Relaxed surfaces of BAsO3 (P-3)

Miller indices refer to the conventional cell with roughly a = 4.5 Å, c = 7.4 Å. A slab's termination, or an adsorbate's site, needn't be the most stable one. Unless it was free, the lattice is the bulk crystal's, which may come from another functional.

A (0001) slab (4 As, 4 B and 12 O atoms), relaxed in r2SCAN+rVV10:
20
Lattice="4.6466 0 0 -2.3233 4.0241 0 0 0 25.7772" pbc="T T F"
O 0.792 1.563 6.903
O -1.365 2.557 6.903
B 0 2.683 6.906
O 0.573 3.928 6.903
As 2.323 1.341 7.759
As 0 2.683 10.531
O 1.751 0.095 11.39
B 2.323 1.341 11.392
O 3.689 1.469 11.39
O 1.53 2.46 11.39
O 0.794 1.564 14.387
O -1.366 2.555 14.387
B 0 2.683 14.385
O 0.572 3.93 14.387
As 2.323 1.341 15.246
As 0 2.683 18.019
O 1.75 0.096 18.874
B 2.323 1.341 18.871
O 3.689 1.468 18.874
O 1.531 2.461 18.874

A (0001) slab (4 As, 4 B and 12 O atoms), relaxed in r2SCAN+rVV10:
20
Lattice="4.6466 0 0 -2.3233 4.0241 0 0 0 26.0277" pbc="T T F"
As 0 2.683 6.928
O 1.752 0.095 7.791
B 2.323 1.341 7.802
O 3.688 1.47 7.791
O 1.53 2.46 7.791
O 0.793 1.563 10.784
O -1.366 2.556 10.784
B 0 2.683 10.783
O 0.573 3.929 10.784
As 2.323 1.341 11.643
As 0 2.683 14.384
O 1.75 0.095 15.243
B 2.323 1.341 15.245
O 3.689 1.469 15.243
O 1.53 2.461 15.243
O 0.794 1.565 18.237
O -1.365 2.555 18.237
B 0 2.683 18.226
O 0.572 3.929 18.237
As 2.323 1.341 19.1

A (01-13) slab (12 As, 12 B and 36 O atoms), relaxed in r2SCAN+rVV10 with the first 28 atoms held:
60
Lattice="4.6466 0 0 -2.3233 14.1816 0 0 0 28.6995" pbc="T T F"
O 1.366 12.148 11.684
B 0 12.256 11.749
As 2.323 10.663 11.778
O 0.573 4.291 12.072
O -0.573 13.317 12.405
B 0 5.351 12.727
As 2.323 6.944 12.699
O 3.28 5.46 12.792
O 3.854 0.546 13.275
O 0.793 6.305 13.313
O 1.366 1.392 13.796
B 0 1.5 13.861
As 0 14.089 13.889
O 2.897 7.716 14.183
O 4.073 2.561 14.516
B 2.323 8.776 14.839
As 0 10.37 14.81
O 0.957 8.885 14.904
O 1.53 3.972 15.386
O -1.53 9.73 15.425
O 3.689 4.817 15.907
As 0 3.333 16.001
B 2.323 4.926 15.973
O 0.573 11.142 16.295
O 1.75 5.986 16.628
As 2.323 13.795 16.922
B 0 12.202 16.95
O -1.366 12.311 17.015
O 3.88 4.436 6.899
As 2.3 3.646 7.125
B 0.023 5.282 7.649
O 1.359 4.989 7.87
O -0.497 6.451 8.131
O 2.808 2.867 8.65
O 1.554 7.934 8.949
O -0.935 8.774 9.437
As 0.035 7.301 9.596
B 2.35 8.866 9.567
B 2.261 2.716 9.911
O 0.93 2.499 10.113
O 1.773 9.881 10.287
As -0.14 3.855 10.49
O 3.118 2.85 10.973
O -0.791 11.301 11.163
O 0.791 13.157 17.536
O -0.795 7.426 17.727
As 2.464 6.422 18.209
O 0.551 0.396 18.413
O 1.394 7.778 18.587
B 0.062 7.56 18.788
B -0.027 1.411 19.133
As 2.288 2.976 19.103
O 3.258 1.503 19.263
O 0.769 2.342 19.751
O -0.485 7.41 20.05
O 2.82 3.826 20.569
O 0.964 5.288 20.83
B 2.3 4.994 21.051
As 0.024 6.631 21.575
O 3.09 5.841 21.801

A (01-12) slab (10 As, 10 B and 30 O atoms), relaxed in r2SCAN+rVV10 with the first 20 atoms held:
50
Lattice="4.6466 0 0 0 10.9613 0 0 0 28.6867" pbc="T T F"
O 0.573 4.039 11.945
O 3.854 0.133 12.404
B 0 4.953 12.792
O 3.28 5.047 12.877
As 2.323 10.349 12.884
O 1.366 0.862 13.078
As 2.323 6.522 13.071
B 0 0.956 13.163
O 0.793 5.776 13.551
O 4.073 1.87 14.01
O 2.897 6.994 14.676
O 1.53 3.088 15.136
B 2.323 7.908 15.524
As 0 2.342 15.616
O 0.957 8.002 15.609
O 3.689 3.817 15.81
As 0 9.477 15.803
B 2.323 3.911 15.895
O 3.116 8.731 16.283
O 1.75 4.825 16.742
O 3.864 5.212 6.868
As 2.293 4.379 6.951
B 0.012 5.887 7.776
O 1.344 5.546 7.94
O 2.819 3.335 8.301
O 4.142 6.937 8.478
B 2.268 2.934 9.506
O 1.551 8.236 9.562
O 0.936 2.682 9.659
As 0.031 7.496 10.08
O 3.708 8.973 10.195
As 4.513 3.934 10.306
B 2.347 9.029 10.354
O 3.124 2.852 10.573
O 1.769 9.868 11.27
O 0.555 9.958 17.417
O 3.846 6.012 18.114
B 4.623 10.796 18.333
As 2.457 4.93 18.381
O 3.262 10.852 18.491
As 2.293 1.368 18.607
O 1.387 6.182 19.028
O 0.772 0.628 19.124
B 0.055 5.93 19.181
O 2.828 1.927 20.208
O 4.151 5.529 20.385
O 0.979 3.318 20.747
B 2.312 2.977 20.911
As 0.03 4.484 21.736
O 3.106 3.652 21.818

A (01-11) slab (8 As, 8 B and 24 O atoms), relaxed in r2SCAN+rVV10 with the first 16 atoms held:
40
Lattice="4.6466 0 0 -2.3233 8.4599 0 0 0 27.4071" pbc="T T F"
O 0.573 3.274 11.306
O -0.957 8.361 11.353
B 2.323 8.423 11.464
B 0 3.865 12.403
O 3.28 3.927 12.514
O 4.073 0.554 12.561
As 2.323 5.26 13.174
O 0.793 4.399 13.388
O 1.53 1.343 14.019
As 0 0.482 14.233
O 2.897 5.188 14.846
O 3.689 1.815 14.893
B 2.323 1.877 15.004
B 2.323 5.78 15.943
O 1.75 2.469 16.101
O 0.957 5.841 16.054
As 2.273 5.189 6.709
O -0.8 5.998 6.903
O 2.795 3.752 7.637
O 1.326 5.966 8.023
B -0.009 6.339 7.984
O 0.929 2.677 8.719
B 2.258 2.98 8.652
O -0.526 7.092 8.997
O 3.119 2.562 9.631
As -0.14 3.675 9.717
O 1.537 7.894 10.474
As 0.009 7.038 10.695
As -0.009 7.164 16.713
O -1.537 6.308 16.934
As 2.463 2.067 17.69
O -0.796 3.181 17.776
O 0.526 7.111 18.41
O 1.394 3.065 18.688
B 0.066 2.763 18.755
B 0.009 7.864 19.423
O -1.326 8.236 19.384
O -0.472 1.99 19.77
O 0.8 8.204 20.504
As 0.05 0.554 20.698
